Relaxed surfaces of CsTe2Ni32Al22 (P4/mmm)

Miller indices refer to the conventional cell with roughly a = 4.0 Å, c = 45.9 Å. A slab's termination, or an adsorbate's site, needn't be the most stable one. Unless it was free, the lattice is the bulk crystal's, which may come from another functional.

A (001) slab (44 Al, 2 Cs, 64 Ni and 4 Te atoms), relaxed in r2SCAN:
114
Lattice="5.6766 0 0 0 5.6766 0 0 0 61.6054" pbc="T T F"
Cs 0 0 8.473
Te 2.838 0 10.712
Te 0 2.838 10.712
Ni 1.414 1.414 12.206
Ni 4.262 1.414 12.206
Ni 1.414 4.262 12.206
Ni 4.262 4.262 12.206
Al 0 0 13.576
Ni 2.838 0 13.623
Ni 0 2.838 13.623
Al 2.838 2.838 13.563
Ni 1.421 1.421 15.033
Ni 4.256 1.421 15.033
Ni 1.421 4.256 15.033
Ni 4.256 4.256 15.033
Al 2.838 0 16.402
Al 0 2.838 16.402
Al 0 0 16.456
Al 2.838 2.838 16.458
Ni 1.419 1.419 17.883
Ni 4.258 1.419 17.883
Ni 1.419 4.258 17.883
Ni 4.258 4.258 17.883
Al 2.838 0 19.33
Al 0 2.838 19.33
Al 0 0 19.351
Al 2.838 2.838 19.35
Ni 1.419 1.419 20.794
Ni 4.257 1.419 20.794
Ni 1.419 4.257 20.794
Ni 4.257 4.257 20.794
Al 2.838 0 22.222
Al 0 2.838 22.222
Al 0 0 22.285
Al 2.838 2.838 22.285
Ni 1.419 1.419 23.661
Ni 4.258 1.419 23.661
Ni 1.419 4.258 23.661
Ni 4.258 4.258 23.661
Ni 0 0 25.082
Al 2.838 0 25.075
Al 0 2.838 25.075
Ni 2.838 2.838 25.081
Ni 1.419 1.419 26.496
Ni 4.257 1.419 26.496
Ni 1.419 4.257 26.496
Ni 4.257 4.257 26.496
Al 0 0 27.868
Al 2.838 0 27.925
Al 0 2.838 27.925
Al 2.838 2.838 27.868
Ni 1.419 1.419 29.354
Ni 4.257 1.419 29.354
Ni 1.419 4.257 29.354
Ni 4.257 4.257 29.354
Al 0 0 30.803
Al 2.838 0 30.803
Al 0 2.838 30.803
Al 2.838 2.838 30.803
Ni 1.419 1.419 32.252
Ni 4.257 1.419 32.252
Ni 1.419 4.257 32.252
Ni 4.257 4.257 32.252
Al 0 0 33.737
Al 2.838 0 33.681
Al 0 2.838 33.681
Al 2.838 2.838 33.737
Ni 1.419 1.419 35.11
Ni 4.257 1.419 35.11
Ni 1.419 4.257 35.11
Ni 4.257 4.257 35.11
Ni 0 0 36.524
Al 2.838 0 36.531
Al 0 2.838 36.531
Ni 2.838 2.838 36.524
Ni 1.419 1.419 37.944
Ni 4.257 1.419 37.944
Ni 1.419 4.257 37.944
Ni 4.257 4.257 37.944
Al 0 0 39.32
Al 2.838 2.838 39.321
Al 2.838 0 39.384
Al 0 2.838 39.384
Ni 1.419 1.419 40.812
Ni 4.258 1.419 40.812
Ni 1.419 4.258 40.812
Ni 4.258 4.258 40.812
Al 0 0 42.255
Al 2.838 0 42.275
Al 0 2.838 42.275
Al 2.838 2.838 42.255
Ni 1.42 1.42 43.723
Ni 4.257 1.42 43.723
Ni 1.42 4.257 43.723
Ni 4.257 4.257 43.723
Al 0 0 45.147
Al 2.838 2.838 45.15
Al 2.838 0 45.204
Al 0 2.838 45.204
Ni 1.417 1.417 46.572
Ni 4.259 1.417 46.572
Ni 1.417 4.259 46.572
Ni 4.259 4.259 46.572
Al 0 0 48.043
Ni 2.838 0 47.982
Ni 0 2.838 47.982
Al 2.838 2.838 48.03
Ni 1.424 1.424 49.4
Ni 4.252 1.424 49.4
Ni 1.424 4.252 49.4
Ni 4.252 4.252 49.4
Te 2.838 0 50.893
Te 0 2.838 50.893
Cs 2.838 2.838 53.133

A (101) slab (66 Al, 3 Cs, 96 Ni and 6 Te atoms), relaxed in r2SCAN with the first 73 atoms held:
171
Lattice="4.0139 0 0 0 45.4032 0 0 0 29.793" pbc="T T F"
Ni 2.007 6.473 12.438
Ni 0 29.453 12.463
Al 0 7.888 12.563
Al 2.007 30.888 12.59
Ni 2.007 9.307 12.689
Ni 0 32.309 12.716
Al 0 10.769 12.819
Al 2.007 33.767 12.845
Ni 2.007 12.208 12.947
Ni 0 35.209 12.973
Al 0 13.693 13.079
Al 2.007 36.682 13.104
Ni 2.007 15.064 13.2
Ni 0 38.043 13.225
Ni 0 16.476 13.326
Ni 2.007 39.445 13.349
Ni 2.007 17.883 13.451
Ni 0 40.856 13.475
Al 0 19.248 13.572
Te 2.007 42.342 13.607
Ni 2.007 20.725 13.703
Al 0 22.169 13.831
Ni 2.007 23.614 13.959
Te 2.007 1.997 14.055
Al 0 25.091 14.09
Ni 0 3.482 14.187
Ni 2.007 26.456 14.211
Ni 2.007 4.893 14.313
Ni 0 27.862 14.336
Ni 0 6.295 14.437
Ni 2.007 29.275 14.462
Al 2.007 7.657 14.558
Al 0 30.645 14.583
Ni 0 9.129 14.689
Ni 2.007 32.131 14.715
Al 2.007 10.572 14.817
Al 0 33.57 14.843
Ni 0 12.03 14.946
Ni 2.007 35.032 14.973
Al 2.007 13.451 15.072
Al 0 36.451 15.099
Ni 0 14.886 15.199
Ni 2.007 37.866 15.224
Al 2.007 16.291 15.324
Ni 0 17.705 15.45
Al 0 39.324 15.354
Ni 2.007 40.679 15.474
Al 2.007 19.127 15.576
Ni 0 20.547 15.702
Al 2.007 21.992 15.83
Cs 0 44.693 15.83
Ni 0 23.436 15.958
Al 2.007 24.857 16.084
Ni 2.007 3.305 16.186
Ni 0 26.279 16.211
Al 0 4.66 16.307
Al 2.007 27.693 16.336
Ni 2.007 6.118 16.436
Ni 0 29.098 16.461
Al 0 7.533 16.562
Al 2.007 30.533 16.588
Ni 2.007 8.952 16.688
Ni 0 31.954 16.714
Al 0 10.414 16.817
Al 2.007 33.412 16.844
Ni 2.007 11.853 16.945
Ni 0 34.854 16.972
Al 0 13.339 17.077
Al 2.007 36.327 17.102
Ni 2.007 14.709 17.199
Ni 0 37.689 17.223
Ni 0 16.122 17.324
Ni 2.007 39.091 17.348
Ni 2.007 4.408 8.332
Al 0 5.626 8.289
Al 0 8.391 8.436
Ni 2.007 6.992 8.534
Al 0 11.202 8.722
Ni 2.007 9.742 8.786
Ni 2.007 12.575 9.04
Al 0 14.093 9
Ni 2.007 15.426 9.32
Ni 0 16.823 9.416
Al 0 19.595 9.477
Ni 2.007 18.212 9.56
Al 0 22.533 9.728
Ni 2.007 21.076 9.782
Te 2.007 2.447 9.862
Ni 2.007 23.958 10.037
Al 0 25.471 9.996
Ni 0 3.952 10.088
Ni 2.007 26.816 10.322
Ni 2.007 5.358 10.389
Ni 0 28.209 10.419
Ni 0 6.762 10.459
Al 0 30.989 10.5
Al 2.007 8.092 10.578
Ni 2.007 29.608 10.579
Ni 0 9.535 10.707
Al 2.007 10.965 10.823
Ni 2.007 32.483 10.817
Al 0 33.914 10.753
Ni 0 12.389 10.962
Al 0 36.775 10.971
Al 2.007 13.814 11.072
Ni 2.007 35.36 11.069
Ni 0 15.233 11.218
Ni 2.007 38.16 11.292
Al 0 39.587 11.344
Al 2.007 16.65 11.365
Ni 0 18.077 11.463
Cs 0 45.094 11.511
Al 2.007 19.492 11.564
Ni 2.007 40.825 11.588
Ni 0 20.911 11.706
Al 2.007 22.349 11.811
Ni 0 23.784 11.961
Ni 2.007 3.64 12.13
Al 2.007 25.204 12.07
Ni 0 26.615 12.219
Al 0 5.013 12.284
Al 2.007 28.038 12.373
Ni 2.007 17.553 17.443
Ni 0 40.493 17.474
Al 0 18.922 17.568
Ni 2.007 20.38 17.701
Te 2.007 41.942 17.71
Al 0 21.813 17.832
Ni 2.007 23.246 17.954
Al 0 24.705 18.08
Ni 2.007 4.674 18.245
Ni 2.007 26.075 18.195
Ni 0 3.403 18.257
Ni 0 6.009 18.336
Ni 0 27.507 18.314
Te 2.007 1.963 18.409
Ni 2.007 28.943 18.445
Ni 0 8.811 18.59
Al 0 30.312 18.574
Al 2.007 7.321 18.655
Ni 2.007 31.78 18.71
Ni 0 11.678 18.839
Al 0 33.19 18.836
Al 2.007 10.213 18.91
Ni 2.007 34.622 18.956
Ni 0 14.521 19.097
Al 0 36.029 19.072
Al 2.007 13.084 19.182
Ni 2.007 37.425 19.185
Al 2.007 15.946 19.323
Ni 0 17.396 19.348
Al 0 38.908 19.276
Ni 0 20.214 19.61
Ni 2.007 40.237 19.582
Al 2.007 18.776 19.7
Al 2.007 21.628 19.932
Ni 0 23.075 19.863
Ni 0 25.904 20.093
Al 2.007 24.479 20.2
Al 2.007 27.334 20.314
Ni 0 28.775 20.342
Cs 0 43.723 20.431
Ni 0 31.602 20.619
Al 2.007 30.16 20.697
Ni 0 34.429 20.87
Al 2.007 33.01 20.953
Ni 0 37.192 21.075
Al 2.007 35.861 21.189
Ni 2.007 38.446 21.278
Ni 0 39.693 21.457
Te 2.007 40.96 22.091

A (100) slab (66 Al, 3 Cs, 96 Ni and 6 Te atoms), relaxed in r2SCAN with the first 57 atoms held:
171
Lattice="4.0139 0 0 0 45.2254 0 0 0 26.4148" pbc="T T F"
Cs 0 0 12.204
Ni 2.007 4.031 12.204
Al 0 5.39 12.204
Ni 2.007 6.854 12.204
Al 0 8.275 12.204
Ni 2.007 9.7 12.204
Al 0 11.167 12.204
Ni 2.007 12.612 12.204
Al 0 14.104 12.204
Ni 2.007 15.479 12.204
Ni 0 16.897 12.204
Ni 2.007 18.309 12.204
Al 0 19.68 12.204
Ni 2.007 21.163 12.204
Al 0 22.613 12.204
Ni 2.007 24.063 12.204
Al 0 25.546 12.204
Ni 2.007 26.916 12.204
Ni 0 28.328 12.204
Ni 2.007 29.746 12.204
Al 0 31.122 12.204
Ni 2.007 32.614 12.204
Al 0 34.058 12.204
Ni 2.007 35.526 12.204
Al 0 36.951 12.204
Ni 2.007 38.371 12.204
Al 0 39.835 12.204
Ni 2.007 41.195 12.204
Te 2.007 2.539 14.211
Ni 0 4.031 14.211
Ni 2.007 5.447 14.211
Ni 0 6.854 14.211
Al 2.007 8.221 14.211
Ni 0 9.7 14.211
Al 2.007 11.148 14.211
Ni 0 12.612 14.211
Al 2.007 14.038 14.211
Ni 0 15.479 14.211
Al 2.007 16.889 14.211
Ni 0 18.309 14.211
Al 2.007 19.736 14.211
Ni 0 21.163 14.211
Al 2.007 22.613 14.211
Ni 0 24.063 14.211
Al 2.007 25.489 14.211
Ni 0 26.916 14.211
Al 2.007 28.336 14.211
Ni 0 29.746 14.211
Al 2.007 31.187 14.211
Ni 0 32.614 14.211
Al 2.007 34.078 14.211
Ni 0 35.526 14.211
Al 2.007 37.004 14.211
Ni 0 38.371 14.211
Ni 2.007 39.779 14.211
Ni 0 41.195 14.211
Te 2.007 42.686 14.211
Cs 0 0 7.945
Al 0 8.373 8.06
Al 0 11.218 8.09
Al 0 14.136 8.107
Al 0 19.662 8.094
Al 0 22.613 8.085
Al 0 25.564 8.094
Al 0 31.09 8.107
Al 0 34.007 8.09
Al 0 36.852 8.06
Al 0 5.583 8.168
Al 0 39.642 8.168
Ni 2.007 4.365 8.334
Ni 2.007 6.974 8.281
Ni 2.007 9.763 8.279
Ni 2.007 12.624 8.279
Ni 2.007 15.497 8.304
Ni 0 16.895 8.277
Ni 2.007 18.291 8.298
Ni 2.007 21.165 8.266
Ni 2.007 24.06 8.266
Ni 2.007 26.934 8.298
Ni 0 28.33 8.277
Ni 2.007 29.729 8.304
Ni 2.007 32.601 8.279
Ni 2.007 35.462 8.279
Ni 2.007 38.251 8.281
Ni 2.007 40.86 8.334
Te 2.007 2.547 10.039
Te 2.007 42.678 10.039
Ni 0 4.088 10.125
Ni 0 41.137 10.125
Ni 0 6.94 10.214
Al 2.007 8.285 10.205
Ni 0 9.739 10.21
Al 2.007 11.177 10.195
Ni 0 12.614 10.209
Al 2.007 14.043 10.192
Ni 0 15.471 10.213
Al 2.007 16.895 10.234
Ni 0 18.326 10.206
Al 2.007 19.745 10.182
Ni 0 21.171 10.198
Al 2.007 22.613 10.174
Ni 0 24.055 10.198
Al 2.007 25.481 10.182
Ni 0 26.899 10.206
Al 2.007 28.33 10.234
Ni 0 29.754 10.213
Al 2.007 31.182 10.192
Ni 0 32.611 10.209
Al 2.007 34.048 10.195
Ni 0 35.486 10.21
Al 2.007 36.94 10.205
Ni 0 38.286 10.214
Ni 2.007 5.532 10.283
Ni 2.007 39.693 10.283
Al 0 5.439 16.142
Al 0 39.787 16.142
Ni 2.007 4.049 16.242
Ni 2.007 6.935 16.177
Al 0 8.333 16.204
Ni 2.007 9.748 16.208
Al 0 11.186 16.219
Ni 2.007 12.604 16.216
Al 0 14.08 16.21
Ni 2.007 15.458 16.203
Ni 0 16.899 16.198
Ni 2.007 18.335 16.207
Al 0 19.71 16.212
Ni 2.007 21.175 16.217
Al 0 22.613 16.222
Ni 2.007 24.051 16.217
Al 0 25.515 16.212
Ni 2.007 26.891 16.207
Ni 0 28.326 16.198
Ni 2.007 29.767 16.203
Al 0 31.146 16.21
Ni 2.007 32.621 16.216
Al 0 34.04 16.219
Ni 2.007 35.478 16.208
Al 0 36.892 16.204
Ni 2.007 38.29 16.177
Ni 2.007 41.177 16.242
Cs 0 0 16.978
Ni 2.007 5.663 18.121
Ni 0 6.963 18.082
Ni 0 9.761 18.133
Ni 0 12.612 18.132
Ni 0 15.458 18.106
Ni 0 18.338 18.112
Ni 0 21.176 18.132
Ni 0 24.049 18.132
Ni 0 26.888 18.112
Ni 0 29.768 18.106
Ni 0 32.614 18.132
Ni 0 35.465 18.133
Ni 0 38.262 18.082
Ni 2.007 39.562 18.121
Ni 0 4.413 18.218
Al 2.007 16.893 18.21
Al 2.007 28.332 18.21
Ni 0 40.812 18.218
Al 2.007 8.29 18.313
Al 2.007 11.172 18.338
Al 2.007 14.042 18.337
Al 2.007 19.748 18.346
Al 2.007 22.613 18.331
Al 2.007 25.478 18.346
Al 2.007 31.183 18.337
Al 2.007 34.054 18.338
Al 2.007 36.936 18.313
Te 2.007 3.049 18.604
Te 2.007 42.177 18.604

A (102) slab (66 Al, 3 Cs, 96 Ni and 6 Te atoms), relaxed in r2SCAN with the first 116 atoms held:
171
Lattice="4.0139 0 0 0 45.9324 0 0 0 33.0165" pbc="T T F"
Al 0 4.606 12.38
Al 2.007 16.278 12.413
Ni 0 27.892 12.437
Ni 2.007 6.047 12.636
Ni 0 17.677 12.662
Ni 2.007 29.289 12.685
Al 0 7.446 12.884
Al 2.007 19.082 12.911
Al 0 30.643 12.925
Ni 2.007 8.849 13.133
Ni 0 20.486 13.16
Ni 2.007 32.112 13.186
Al 0 10.294 13.389
Al 2.007 21.914 13.414
Al 0 33.534 13.438
Ni 2.007 11.716 13.642
Ni 0 23.342 13.667
Ni 2.007 34.979 13.695
Te 2.007 1.448 13.858
Al 0 13.185 13.903
Al 2.007 24.746 13.917
Al 0 36.382 13.944
Ni 0 2.916 14.118
Ni 2.007 14.539 14.143
Ni 0 26.151 14.166
Ni 2.007 37.781 14.192
Ni 2.007 4.311 14.366
Ni 0 15.936 14.391
Al 2.007 27.549 14.414
Al 0 39.222 14.448
Ni 0 5.696 14.612
Ni 2.007 17.326 14.638
Ni 0 28.938 14.661
Ni 2.007 40.561 14.685
Al 2.007 7.042 14.851
Al 0 18.675 14.877
Al 2.007 30.357 14.912
Ni 0 8.498 15.109
Ni 2.007 20.135 15.136
Ni 0 31.761 15.162
Al 2.007 9.924 15.362
Al 0 21.563 15.39
Al 2.007 33.202 15.418
Cs 0 44.529 15.39
Ni 0 11.365 15.618
Ni 2.007 22.991 15.643
Ni 0 34.628 15.671
Al 2.007 12.77 15.867
Al 0 24.451 15.903
Al 2.007 36.084 15.929
Ni 2.007 2.565 16.094
Ni 0 14.188 16.119
Ni 2.007 25.8 16.142
Ni 0 37.43 16.168
Al 0 3.904 16.332
Al 2.007 15.577 16.366
Ni 0 27.19 16.389
Ni 2.007 38.816 16.414
Ni 2.007 5.346 16.588
Ni 0 16.975 16.614
Ni 2.007 28.587 16.637
Ni 0 40.21 16.662
Al 0 6.744 16.836
Al 2.007 18.38 16.863
Al 0 29.941 16.877
Te 2.007 41.679 16.922
Ni 2.007 8.147 17.085
Ni 0 19.784 17.112
Ni 2.007 31.41 17.138
Al 0 9.592 17.342
Al 2.007 21.212 17.366
Al 0 32.833 17.39
Ni 2.007 11.015 17.594
Ni 0 22.64 17.619
Ni 2.007 34.277 17.647
Te 2.007 0.746 17.81
Al 0 12.483 17.855
Al 2.007 24.045 17.869
Al 0 35.68 17.896
Ni 0 2.215 18.07
Ni 2.007 13.838 18.095
Ni 0 25.45 18.118
Ni 2.007 37.079 18.144
Ni 2.007 3.609 18.318
Ni 0 15.234 18.343
Al 2.007 26.848 18.366
Al 0 38.52 18.4
Ni 0 4.995 18.564
Ni 2.007 16.624 18.59
Ni 0 28.236 18.613
Ni 2.007 39.859 18.638
Al 2.007 6.341 18.803
Al 0 17.974 18.829
Al 2.007 29.655 18.865
Ni 0 7.796 19.061
Ni 2.007 19.434 19.089
Ni 0 31.059 19.114
Al 2.007 9.222 19.314
Al 0 20.862 19.342
Cs 0 43.828 19.342
Al 2.007 32.501 19.37
Ni 0 10.664 19.57
Ni 2.007 22.289 19.595
Ni 0 33.927 19.623
Al 2.007 12.068 19.819
Al 0 23.75 19.855
Al 2.007 35.382 19.881
Ni 0 13.487 20.071
Ni 2.007 25.099 20.094
Ni 0 36.728 20.12
Al 2.007 14.875 20.318
Ni 0 26.489 20.341
Ni 2.007 38.114 20.366
Ni 0 16.273 20.566
Ni 2.007 27.885 20.589
Ni 0 39.508 20.614
Ni 2.007 4.442 8.315
Al 0 5.636 8.395
Ni 2.007 6.955 8.781
Al 0 8.345 8.812
Ni 2.007 9.647 9.285
Al 0 11.099 9.343
Te 2.007 2.351 9.619
Ni 2.007 12.429 9.781
Al 0 13.94 9.867
Ni 0 3.806 10.052
Ni 2.007 15.23 10.286
Ni 2.007 5.15 10.482
Ni 0 16.62 10.511
Ni 0 6.521 10.683
Ni 2.007 18.005 10.781
Al 0 19.381 10.83
Al 2.007 7.834 10.926
Ni 0 9.258 11.18
Cs 0 45.763 11.154
Ni 2.007 20.825 11.277
Al 0 22.282 11.343
Al 2.007 10.671 11.423
Ni 0 12.074 11.683
Ni 2.007 23.673 11.782
Al 2.007 13.485 11.913
Al 0 25.187 11.856
Ni 2.007 3.255 12.049
Ni 0 14.881 12.18
Ni 2.007 26.495 12.28
Al 0 29.253 20.825
Al 2.007 17.664 20.948
Ni 0 19.104 20.968
Te 2.007 40.911 21.006
Ni 2.007 30.707 21.086
Al 0 32.102 21.336
Al 2.007 20.493 21.412
Ni 0 21.947 21.47
Ni 2.007 33.518 21.577
Al 0 34.91 21.819
Al 2.007 23.312 21.941
Ni 0 24.743 21.976
Ni 2.007 36.292 22.05
Al 2.007 26.14 22.332
Al 0 37.751 22.267
Ni 0 27.574 22.466
Ni 2.007 39.035 22.673
Al 2.007 28.923 22.932
Ni 0 30.364 22.972
Al 2.007 31.737 23.428
Ni 0 33.157 23.469
Al 2.007 34.551 23.913
Ni 0 35.885 23.922
Ni 2.007 37.111 24.237
Ni 0 38.318 24.517
Te 2.007 39.558 25.145

A (102) slab (66 Al, 3 Cs, 96 Ni and 6 Te atoms), relaxed in r2SCAN with the first 102 atoms held:
171
Lattice="4.0139 0 0 0 45.9324 0 0 0 31.765" pbc="T T F"
Al 2.007 16.278 12.413
Ni 0 27.892 12.437
Ni 2.007 39.517 12.462
Ni 2.007 6.047 12.636
Ni 0 17.677 12.662
Ni 2.007 29.289 12.685
Ni 0 40.912 12.709
Al 0 7.446 12.884
Al 2.007 19.082 12.911
Al 0 30.643 12.925
Te 2.007 42.38 12.97
Ni 2.007 8.849 13.133
Ni 0 20.486 13.16
Ni 2.007 32.112 13.186
Al 0 10.294 13.389
Al 2.007 21.914 13.414
Al 0 33.534 13.438
Ni 2.007 11.716 13.642
Ni 0 23.342 13.667
Ni 2.007 34.979 13.695
Te 2.007 1.448 13.858
Al 0 13.185 13.903
Al 2.007 24.746 13.917
Al 0 36.382 13.944
Ni 0 2.916 14.118
Ni 2.007 14.539 14.143
Ni 0 26.151 14.166
Ni 2.007 37.781 14.192
Ni 2.007 4.311 14.366
Ni 0 15.936 14.391
Al 2.007 27.549 14.414
Al 0 39.222 14.448
Ni 0 5.696 14.612
Ni 2.007 17.326 14.638
Ni 0 28.938 14.661
Ni 2.007 40.561 14.685
Al 2.007 7.042 14.851
Al 0 18.675 14.877
Al 2.007 30.357 14.912
Ni 0 8.498 15.109
Ni 2.007 20.135 15.136
Ni 0 31.761 15.162
Al 2.007 9.924 15.362
Al 0 21.563 15.39
Al 2.007 33.202 15.418
Cs 0 44.529 15.39
Ni 0 11.365 15.618
Ni 2.007 22.991 15.643
Ni 0 34.628 15.671
Al 2.007 12.77 15.867
Al 0 24.451 15.903
Al 2.007 36.084 15.929
Ni 2.007 2.565 16.094
Ni 0 14.188 16.119
Ni 2.007 25.8 16.142
Ni 0 37.43 16.168
Al 0 3.904 16.332
Al 2.007 15.577 16.366
Ni 0 27.19 16.389
Ni 2.007 38.816 16.414
Ni 2.007 5.346 16.588
Ni 0 16.975 16.614
Ni 2.007 28.587 16.637
Ni 0 40.21 16.662
Al 0 6.744 16.836
Al 2.007 18.38 16.863
Al 0 29.941 16.877
Te 2.007 41.679 16.922
Ni 2.007 8.147 17.085
Ni 0 19.784 17.112
Ni 2.007 31.41 17.138
Al 0 9.592 17.342
Al 2.007 21.212 17.366
Al 0 32.833 17.39
Ni 2.007 11.015 17.594
Ni 0 22.64 17.619
Ni 2.007 34.277 17.647
Te 2.007 0.746 17.81
Al 0 12.483 17.855
Al 2.007 24.045 17.869
Al 0 35.68 17.896
Ni 0 2.215 18.07
Ni 2.007 13.838 18.095
Ni 0 25.45 18.118
Ni 2.007 37.079 18.144
Ni 2.007 3.609 18.318
Ni 0 15.234 18.343
Al 2.007 26.848 18.366
Al 0 38.52 18.4
Ni 0 4.995 18.564
Ni 2.007 16.624 18.59
Ni 0 28.236 18.613
Ni 2.007 39.859 18.638
Al 2.007 6.341 18.803
Al 0 17.974 18.829
Al 2.007 29.655 18.865
Ni 0 7.796 19.061
Ni 2.007 19.434 19.089
Ni 0 31.059 19.114
Al 2.007 9.222 19.314
Al 0 20.862 19.342
Cs 0 43.828 19.342
Ni 2.007 4.346 8.366
Al 0 5.563 8.428
Ni 2.007 6.903 8.791
Al 0 8.305 8.815
Ni 2.007 9.621 9.282
Al 0 11.078 9.345
Te 2.007 2.256 9.713
Ni 2.007 12.418 9.779
Al 0 13.932 9.868
Ni 0 3.736 10.072
Ni 2.007 15.227 10.286
Ni 2.007 5.114 10.497
Ni 0 16.618 10.512
Ni 0 6.505 10.689
Ni 2.007 18.005 10.781
Al 0 19.381 10.831
Al 2.007 7.821 10.923
Ni 0 9.248 11.178
Cs 0 45.34 11.184
Ni 2.007 20.827 11.277
Al 0 22.282 11.343
Al 2.007 10.662 11.418
Ni 0 12.071 11.681
Ni 2.007 23.673 11.781
Al 2.007 13.48 11.911
Al 0 25.189 11.857
Al 2.007 36.941 12.009
Ni 2.007 3.244 12.077
Ni 0 14.88 12.18
Ni 2.007 26.495 12.279
Ni 0 38.222 12.335
Al 0 4.603 12.355
Al 2.007 32.504 19.39
Ni 0 10.686 19.463
Ni 2.007 22.279 19.592
Ni 0 33.919 19.646
Al 0 23.719 19.842
Al 2.007 12.047 19.932
Al 2.007 35.329 19.887
Ni 0 13.487 19.972
Ni 2.007 25.073 20.077
Ni 0 36.647 20.105
Al 2.007 14.876 20.332
Ni 0 26.481 20.314
Ni 2.007 38.061 20.267
Ni 0 16.312 20.48
Ni 2.007 27.891 20.572
Ni 0 39.488 20.629
Al 0 29.241 20.806
Al 2.007 17.665 20.941
Ni 0 19.105 20.967
Te 2.007 40.977 20.954
Ni 2.007 30.683 21.063
Al 0 32.088 21.298
Al 2.007 20.488 21.413
Ni 0 21.939 21.475
Ni 2.007 33.573 21.676
Al 2.007 23.302 21.937
Ni 0 24.733 21.954
Al 0 34.935 21.986
Ni 2.007 36.361 22.004
Al 2.007 26.124 22.301
Al 0 37.716 22.31
Ni 0 27.556 22.444
Ni 2.007 38.933 22.358
Al 2.007 28.887 22.923
Ni 0 30.292 22.948
Al 2.007 31.668 23.38
Ni 0 32.944 23.378

A (101) slab (66 Al, 3 Cs, 96 Ni and 6 Te atoms), relaxed in r2SCAN with the first 62 atoms held:
171
Lattice="4.0139 0 0 0 45.4032 0 0 0 28.2465" pbc="T T F"
Al 0 19.248 11.929
Te 2.007 42.342 11.964
Ni 2.007 20.725 12.06
Al 0 22.169 12.188
Ni 2.007 23.614 12.316
Te 2.007 1.997 12.413
Al 0 25.091 12.448
Ni 0 3.482 12.545
Ni 2.007 26.456 12.569
Ni 2.007 4.893 12.67
Ni 0 27.862 12.693
Ni 0 6.295 12.794
Ni 2.007 29.275 12.819
Al 2.007 7.657 12.915
Al 0 30.645 12.94
Ni 0 9.129 13.046
Ni 2.007 32.131 13.072
Al 2.007 10.572 13.174
Al 0 33.57 13.2
Ni 0 12.03 13.303
Ni 2.007 35.032 13.33
Al 2.007 13.451 13.429
Al 0 36.451 13.456
Ni 0 14.886 13.557
Ni 2.007 37.866 13.581
Al 2.007 16.291 13.681
Al 0 39.324 13.711
Ni 0 17.705 13.807
Ni 2.007 40.679 13.831
Al 2.007 19.127 13.933
Ni 0 20.547 14.059
Al 2.007 21.992 14.187
Cs 0 44.693 14.187
Ni 0 23.436 14.316
Al 2.007 24.857 14.442
Ni 2.007 3.305 14.544
Ni 0 26.279 14.568
Al 0 4.66 14.664
Al 2.007 27.693 14.693
Ni 2.007 6.118 14.793
Ni 0 29.098 14.818
Al 0 7.533 14.919
Al 2.007 30.533 14.945
Ni 2.007 8.952 15.045
Ni 0 31.954 15.071
Al 0 10.414 15.175
Al 2.007 33.412 15.201
Ni 2.007 11.853 15.302
Ni 0 34.854 15.329
Al 0 13.339 15.434
Al 2.007 36.327 15.46
Ni 2.007 14.709 15.556
Ni 0 37.689 15.58
Ni 0 16.122 15.681
Ni 2.007 39.091 15.705
Ni 2.007 17.528 15.806
Ni 0 40.501 15.83
Al 0 18.893 15.927
Te 2.007 41.987 15.962
Ni 2.007 20.37 16.058
Al 0 21.814 16.186
Ni 2.007 23.259 16.315
Te 2.007 2.947 8.006
Al 0 22.683 8.248
Al 0 25.544 8.347
Ni 2.007 24.086 8.436
Ni 0 4.243 8.581
Ni 2.007 26.856 8.7
Ni 2.007 5.48 8.783
Al 2.007 8.097 8.833
Ni 0 28.237 8.787
Ni 0 6.759 8.948
Ni 2.007 29.62 8.938
Al 0 30.991 8.851
Ni 0 9.54 9.146
Al 2.007 10.961 9.066
Al 0 33.895 9.1
Ni 2.007 32.473 9.162
Al 2.007 13.81 9.315
Al 0 36.739 9.329
Ni 0 12.375 9.398
Ni 2.007 35.329 9.416
Cs 0 0.181 9.684
Ni 0 15.198 9.672
Al 2.007 16.631 9.69
Ni 2.007 38.12 9.679
Al 0 39.526 9.716
Al 2.007 19.484 9.802
Ni 0 18.054 9.902
Ni 2.007 40.742 10.017
Ni 0 20.889 10.085
Al 2.007 22.305 10.093
Ni 0 23.793 10.375
Ni 2.007 3.689 10.502
Al 2.007 25.226 10.463
Ni 0 26.636 10.584
Al 0 5.057 10.747
Al 2.007 28.056 10.744
Ni 2.007 6.55 10.841
Ni 0 29.474 10.836
Al 0 7.946 10.943
Al 2.007 30.893 10.946
Ni 2.007 9.353 11.062
Ni 0 32.31 11.085
Al 0 10.787 11.18
Al 2.007 33.744 11.198
Ni 2.007 12.2 11.307
Ni 0 35.173 11.34
Al 0 13.666 11.443
Al 2.007 36.622 11.465
Ni 2.007 15.036 11.568
Ni 0 37.959 11.599
Ni 0 16.471 11.7
Ni 2.007 17.902 11.808
Ni 2.007 39.357 11.797
Ni 0 40.821 11.796
Al 0 24.726 16.431
Te 2.007 1.641 16.588
Ni 0 3.182 16.62
Ni 2.007 4.633 16.589
Ni 2.007 26.086 16.553
Ni 0 27.515 16.666
Ni 0 6.034 16.78
Ni 2.007 28.947 16.804
Al 2.007 7.371 16.909
Al 0 30.317 16.931
Ni 0 8.819 17.035
Ni 2.007 31.783 17.069
Al 2.007 10.245 17.174
Al 0 33.196 17.195
Ni 0 11.676 17.292
Ni 2.007 34.629 17.312
Al 2.007 13.089 17.428
Al 0 36.037 17.432
Ni 0 14.503 17.535
Ni 2.007 37.432 17.534
Al 2.007 15.915 17.619
Al 0 38.927 17.629
Ni 0 17.33 17.764
Al 2.007 18.745 17.883
Ni 2.007 40.296 17.871
Ni 0 20.245 18.129
Ni 0 23.138 18.207
Al 2.007 21.664 18.322
Ni 2.007 3.313 18.431
Ni 0 25.933 18.454
Al 2.007 24.521 18.556
Al 0 4.507 18.694
Ni 2.007 5.901 18.711
Al 2.007 27.351 18.682
Ni 0 28.783 18.699
Cs 0 43.823 18.698
Ni 2.007 8.674 18.962
Ni 0 31.607 18.977
Al 0 7.271 19.054
Al 2.007 30.17 19.057
Ni 2.007 11.512 19.215
Ni 0 34.441 19.228
Al 0 10.097 19.283
Al 2.007 33.022 19.31
Ni 2.007 14.36 19.438
Ni 0 37.224 19.427
Al 0 12.996 19.527
Al 2.007 35.886 19.54
Ni 0 15.734 19.589
Ni 2.007 38.502 19.593
Ni 2.007 17.076 19.666
Ni 0 39.737 19.796
Ni 2.007 19.759 19.872
Al 0 18.403 19.973
Te 2.007 41.037 20.363
